Relaxed surfaces of Ga5Co4Li2Na (P4/nmm)

Miller indices refer to the conventional cell with roughly a = 4.0 Å, c = 22.3 Å. A slab's termination, or an adsorbate's site, needn't be the most stable one. Unless it was free, the lattice is the bulk crystal's, which may come from another functional.

A (001) slab (16 Co, 20 Ga, 8 Li and 4 Na atoms), relaxed in r2SCAN+rVV10:
48
Lattice="5.5823 0 0 0 5.7334 0 0 0 35.4197" pbc="T T F"
Na 1.396 1.433 7.388
Na 4.187 4.3 7.388
Li 0 0 10.107
Li 2.791 0 10.107
Li 0 2.867 10.107
Li 2.791 2.867 10.107
Ga 1.396 1.433 11.907
Ga 4.187 1.433 11.919
Ga 1.396 4.3 11.919
Ga 4.187 4.3 11.907
Co 0 0 13.399
Co 2.791 0 13.399
Co 0 2.867 13.399
Co 2.791 2.867 13.399
Ga 1.396 1.433 14.831
Ga 4.187 1.433 14.832
Ga 1.396 4.3 14.832
Ga 4.187 4.3 14.831
Co 0 0 16.278
Co 2.791 0 16.278
Co 0 2.867 16.278
Co 2.791 2.867 16.278
Ga 1.396 1.433 17.71
Ga 4.187 1.433 17.71
Ga 1.396 4.3 17.71
Ga 4.187 4.3 17.71
Co 0 0 19.142
Co 2.791 0 19.142
Co 0 2.867 19.142
Co 2.791 2.867 19.142
Ga 1.396 1.433 20.588
Ga 4.187 1.433 20.589
Ga 1.396 4.3 20.589
Ga 4.187 4.3 20.588
Co 0 0 22.021
Co 2.791 0 22.021
Co 0 2.867 22.021
Co 2.791 2.867 22.021
Ga 1.396 1.433 23.501
Ga 4.187 1.433 23.512
Ga 1.396 4.3 23.512
Ga 4.187 4.3 23.501
Li 0 0 25.313
Li 2.791 0 25.313
Li 0 2.867 25.313
Li 2.791 2.867 25.313
Na 4.187 1.433 28.032
Na 1.396 4.3 28.032

A (113) slab (32 Co, 40 Ga, 16 Li and 8 Na atoms, net moment 1.4 μB), relaxed in r2SCAN+rVV10 with the first 34 atoms held:
96
Lattice="5.7334 0 0 -2.8667 24.5352 0 0 0 25.2389" pbc="T T F"
Ga 1.433 2.118 10.664
Ga 4.3 2.102 10.658
Co 0 15.72 11.148
Co 2.867 15.72 11.148
Ga -1.433 20.248 11.308
Ga 1.433 20.249 11.308
Co 0 0.242 11.467
Co 2.867 0.242 11.467
Ga 1.433 13.844 11.952
Ga -1.433 13.86 11.958
Co 0 18.428 12.131
Co 2.867 18.428 12.131
Na 1.433 6.347 12.199
Ga -1.433 22.953 12.289
Ga 1.433 22.954 12.29
Li 0 3.312 12.582
Li 2.867 3.312 12.582
Li 0 11.698 12.657
Li 2.867 11.698 12.657
Ga -1.433 16.592 12.949
Ga 1.433 16.59 12.949
Na 4.3 8.662 13.04
Co 0 21.117 13.108
Co 2.867 21.117 13.108
Ga 1.433 1.149 13.281
Ga 4.3 1.166 13.287
Co 0 14.768 13.772
Co 2.867 14.768 13.772
Ga -1.433 19.296 13.931
Ga 1.433 19.296 13.931
Co 0 23.824 14.091
Co 2.867 23.824 14.091
Ga -1.433 12.891 14.575
Ga 1.433 12.908 14.581
Li 3.727 16.262 6.388
Ga 4.268 0.286 7.131
Ga 1.462 0.379 7.143
Na 3.108 12.872 7.141
Li 0.321 14.573 7.066
Li 4.304 2.923 7.673
Ga 1.4 18.491 7.742
Ga -1.425 18.527 7.764
Co 2.885 23.069 7.83
Co -0.021 23.081 7.912
Li 1.423 3.292 8.31
Co -0.026 16.734 8.516
Co 2.834 16.833 8.55
Ga -1.413 21.236 8.489
Ga 1.407 21.25 8.48
Co -0.004 1.214 8.864
Co 2.868 1.247 8.894
Ga -1.474 14.906 9.16
Ga 1.501 14.925 9.26
Co 0.002 19.471 9.461
Co 2.853 19.491 9.466
Ga -1.425 23.915 9.692
Ga 1.421 23.909 9.687
Li 0.001 12.818 9.839
Li 2.874 12.774 10.07
Na 4.305 5.148 10.216
Ga -1.435 17.572 10.338
Ga 1.414 17.577 10.346
Na 1.437 9.603 10.425
Co 2.866 22.055 10.44
Co 0 22.054 10.488
Na 4.297 5.407 14.814
Co 0.001 17.49 14.799
Co 2.866 17.491 14.751
Ga -1.431 21.972 14.901
Ga 1.453 21.967 14.893
Na 1.428 9.862 15.023
Li 2.86 2.236 15.169
Li -0.001 2.191 15.4
Ga -1.441 15.63 15.547
Ga 1.446 15.636 15.552
Co 0.014 20.054 15.773
Co 2.865 20.074 15.778
Ga 4.233 0.085 15.979
Ga 1.474 0.103 16.079
Co 2.866 13.763 16.345
Co 0.004 13.795 16.375
Ga -1.454 18.309 16.749
Co 0.033 22.712 16.689
Co 2.892 22.811 16.722
Ga 1.46 18.294 16.758
Li 4.311 11.718 16.929
Co 2.887 16.464 17.327
Co -0.018 16.475 17.409
Ga -1.442 21.017 17.475
Ga 1.466 21.054 17.497
Li 1.43 12.086 17.566
Na 2.626 2.138 18.097
Ga -1.462 14.631 18.096
Ga 1.466 14.723 18.108
Li 5.412 0.437 18.173
Li -0.86 23.283 18.851

A (102) slab (48 Co, 60 Ga, 24 Li and 12 Na atoms), relaxed in r2SCAN+rVV10 with the first 80 atoms held:
144
Lattice="8.0021 0 0 3.7873 24.41 0 0 0 29.2329" pbc="T T F"
Ga 2.321 1.548 11.794
Ga 6.322 1.548 11.794
Ga 2.214 13.704 11.777
Ga 6.215 13.704 11.777
Ga 4.161 19.822 11.782
Ga 8.162 19.822 11.782
Na 4.268 8.781 12.186
Na 8.269 8.781 12.186
Co 4.215 15.095 12.259
Co 8.216 15.095 12.259
Co 6.162 21.174 12.251
Co 10.163 21.174 12.251
Li 4.322 3.227 12.376
Li 8.323 3.227 12.376
Ga 6.215 16.449 12.729
Ga 10.216 16.449 12.729
Ga 4.161 22.54 12.725
Ga 8.162 22.54 12.725
Li 2.268 11.353 13.078
Li 6.269 11.353 13.078
Co 4.215 17.816 13.203
Co 8.216 17.816 13.203
Co 6.162 23.895 13.195
Co 10.163 23.895 13.195
Na 2.321 5.799 13.268
Na 6.322 5.799 13.268
Ga 0.374 0.876 13.678
Ga 4.375 0.876 13.678
Ga 4.268 13.032 13.66
Ga 8.269 13.032 13.66
Ga 6.215 19.168 13.672
Ga 10.216 19.168 13.672
Co 2.268 14.439 14.148
Co 6.269 14.439 14.148
Co 4.215 20.519 14.141
Co 8.216 20.519 14.141
Li 2.375 2.571 14.265
Li 6.376 2.571 14.265
Ga 4.268 15.792 14.618
Ga 8.269 15.792 14.618
Ga 6.215 21.887 14.615
Ga 10.216 21.887 14.615
Li 4.322 10.698 14.968
Li 8.323 10.698 14.968
Co 6.269 17.16 15.092
Co 10.27 17.16 15.092
Co 4.215 23.24 15.084
Co 8.216 23.24 15.084
Ga 2.428 0.237 15.573
Ga 6.429 0.237 15.573
Ga 2.321 12.393 15.555
Ga 6.322 12.393 15.555
Ga 4.268 18.512 15.561
Ga 8.269 18.512 15.561
Na 4.375 7.47 15.965
Na 8.376 7.47 15.965
Co 4.322 13.784 16.038
Co 8.323 13.784 16.038
Co 6.269 19.864 16.03
Co 10.27 19.864 16.03
Li 0.427 1.916 16.155
Li 4.429 1.916 16.155
Ga 6.322 15.139 16.508
Ga 10.323 15.139 16.508
Ga 4.268 21.23 16.504
Ga 8.269 21.23 16.504
Li 2.375 10.043 16.857
Li 6.376 10.043 16.857
Na 2.428 4.488 17.047
Na 6.429 4.488 17.047
Co 4.322 16.505 16.982
Co 8.323 16.505 16.982
Co 6.269 22.585 16.974
Co 10.27 22.585 16.974
Ga 4.375 11.721 17.439
Ga 8.376 11.721 17.439
Ga 6.322 17.857 17.451
Ga 10.323 17.857 17.451
Ga 4.268 23.976 17.456
Ga 8.269 23.976 17.456
Li 4.125 14.236 6.976
Li 8.126 14.236 6.976
Ga 6.116 15.634 7.865
Ga 10.117 15.634 7.865
Na 4.098 10.546 8.382
Na 8.099 10.546 8.382
Co 4.103 16.769 8.603
Co 8.104 16.769 8.603
Ga 6.106 18.116 8.717
Ga 10.107 18.116 8.717
Li 2.155 13.046 9.094
Li 6.156 13.046 9.094
Co 4.103 19.205 9.482
Co 8.104 19.205 9.482
Ga 6.111 20.608 9.686
Ga 10.112 20.608 9.686
Ga 4.147 14.563 9.767
Ga 8.148 14.563 9.767
Co 6.139 15.798 10.387
Co 10.14 15.798 10.387
Co 4.119 21.794 10.411
Co 8.12 21.794 10.411
Ga 6.107 23.203 10.681
Ga 10.108 23.203 10.681
Ga 4.158 17.161 10.897
Ga 8.159 17.161 10.897
Li 4.219 12.133 11.101
Li 8.22 12.133 11.101
Co 0.303 0.105 11.33
Co 4.305 0.105 11.33
Co 6.149 18.499 11.323
Co 10.15 18.499 11.323
Co 2.392 13.164 17.903
Co 6.393 13.164 17.903
Co 4.335 19.181 17.91
Co 8.336 19.181 17.91
Li 2.477 1.136 18.132
Li 6.478 1.136 18.132
Ga 6.326 20.519 18.336
Ga 10.327 20.519 18.336
Ga 4.376 14.476 18.552
Ga 8.377 14.476 18.552
Co 6.364 15.885 18.822
Co 10.365 15.885 18.822
Co 4.344 21.881 18.846
Co 8.345 21.881 18.846
Ga 4.372 17.071 19.547
Ga 8.373 17.071 19.547
Ga 6.336 23.116 19.466
Ga 10.337 23.116 19.466
Co 6.381 18.474 19.751
Co 10.382 18.474 19.751
Li 0.54 0.223 20.139
Li 4.541 0.223 20.139
Ga 4.378 19.563 20.516
Ga 8.379 19.563 20.516
Co 6.381 20.91 20.63
Co 10.382 20.91 20.63
Na 2.598 2.723 20.851
Na 6.599 2.723 20.851
Ga 4.368 22.045 21.367
Ga 8.369 22.045 21.367
Li 6.359 23.443 22.257
Li 10.36 23.443 22.257

A (113) slab (32 Co, 40 Ga, 16 Li and 8 Na atoms, net moment 0.6 μB), relaxed in r2SCAN+rVV10 with the first 37 atoms held:
96
Lattice="5.7334 0 0 -2.8667 24.5352 0 0 0 25.1406" pbc="T T F"
Li 0 4.264 10.484
Li 2.867 4.264 10.484
Na 1.433 9.615 10.942
Ga -1.433 17.543 10.851
Ga 1.433 17.545 10.852
Co 0 22.07 11.01
Co 2.867 22.07 11.01
Ga 1.433 2.118 11.19
Ga 4.3 2.102 11.184
Co 0 15.72 11.674
Co 2.867 15.72 11.674
Ga -1.433 20.248 11.833
Ga 1.433 20.249 11.834
Co 0 0.242 11.993
Co 2.867 0.242 11.993
Ga 1.433 13.844 12.478
Ga -1.433 13.86 12.483
Na 1.433 6.347 12.725
Co 0 18.428 12.657
Co 2.867 18.428 12.657
Ga -1.433 22.953 12.815
Ga 1.433 22.954 12.816
Li 0 3.312 13.108
Li 2.867 3.312 13.108
Li 0 11.698 13.183
Li 2.867 11.698 13.183
Ga -1.433 16.592 13.475
Ga 1.433 16.59 13.475
Na 4.3 8.662 13.566
Co 0 21.117 13.634
Co 2.867 21.117 13.634
Ga 1.433 1.149 13.807
Ga 4.3 1.166 13.813
Co 0 14.768 14.298
Co 2.867 14.768 14.298
Ga -1.433 19.296 14.457
Ga 1.433 19.296 14.457
Co 0.075 20.602 7.349
Co 2.792 20.602 7.349
Ga 4.3 0.233 7.602
Ga 1.433 0.142 7.652
Li 0.003 5.007 7.669
Li 2.864 5.007 7.669
Na 1.433 8.152 7.655
Li -0.004 14.568 7.712
Li 2.87 14.568 7.712
Ga -1.433 18.687 7.943
Ga 1.433 18.619 7.965
Na 4.3 10.848 8.341
Co 0.076 22.936 8.339
Co 2.791 22.936 8.339
Ga 1.433 2.933 8.422
Ga 4.3 2.954 8.459
Co -0.031 16.895 8.947
Co 2.898 16.895 8.947
Ga -1.433 21.182 9.193
Co 0.009 1.178 9.346
Co 2.857 1.178 9.346
Ga 1.433 21.146 9.258
Ga -1.433 14.999 9.783
Ga 1.433 15.035 9.775
Na 4.3 7.324 9.985
Co -0.011 19.369 10.047
Co 2.878 19.369 10.047
Ga -1.433 23.878 10.186
Ga 1.433 23.899 10.195
Li 0.016 12.841 10.443
Li 2.851 12.841 10.443
Co 0 23.828 14.592
Co 2.867 23.828 14.592
Ga -1.433 12.874 15.087
Ga 1.433 12.856 15.064
Co -0.007 17.461 15.321
Co 2.874 17.461 15.321
Na 4.3 5.332 15.378
Ga -1.433 21.993 15.42
Ga 1.433 21.98 15.38
Li 0.001 2.039 15.856
Li 2.865 2.039 15.856
Li -0.001 10.793 15.954
Li 2.868 10.793 15.954
Ga -1.433 15.667 16.225
Ga 1.433 15.718 16.219
Co -0.02 20.216 16.287
Co 2.886 20.216 16.287
Ga -1.433 24.332 16.654
Ga 1.433 24.401 16.651
Co 0.054 13.867 16.778
Co 2.813 13.867 16.778
Ga -1.433 18.446 17.036
Ga 1.433 18.47 17.024
Co 0.082 22.436 17.351
Co 2.785 22.436 17.351
Ga 1.433 12.195 17.797
Ga -1.433 12.37 17.84
Na 1.433 9.383 18.571
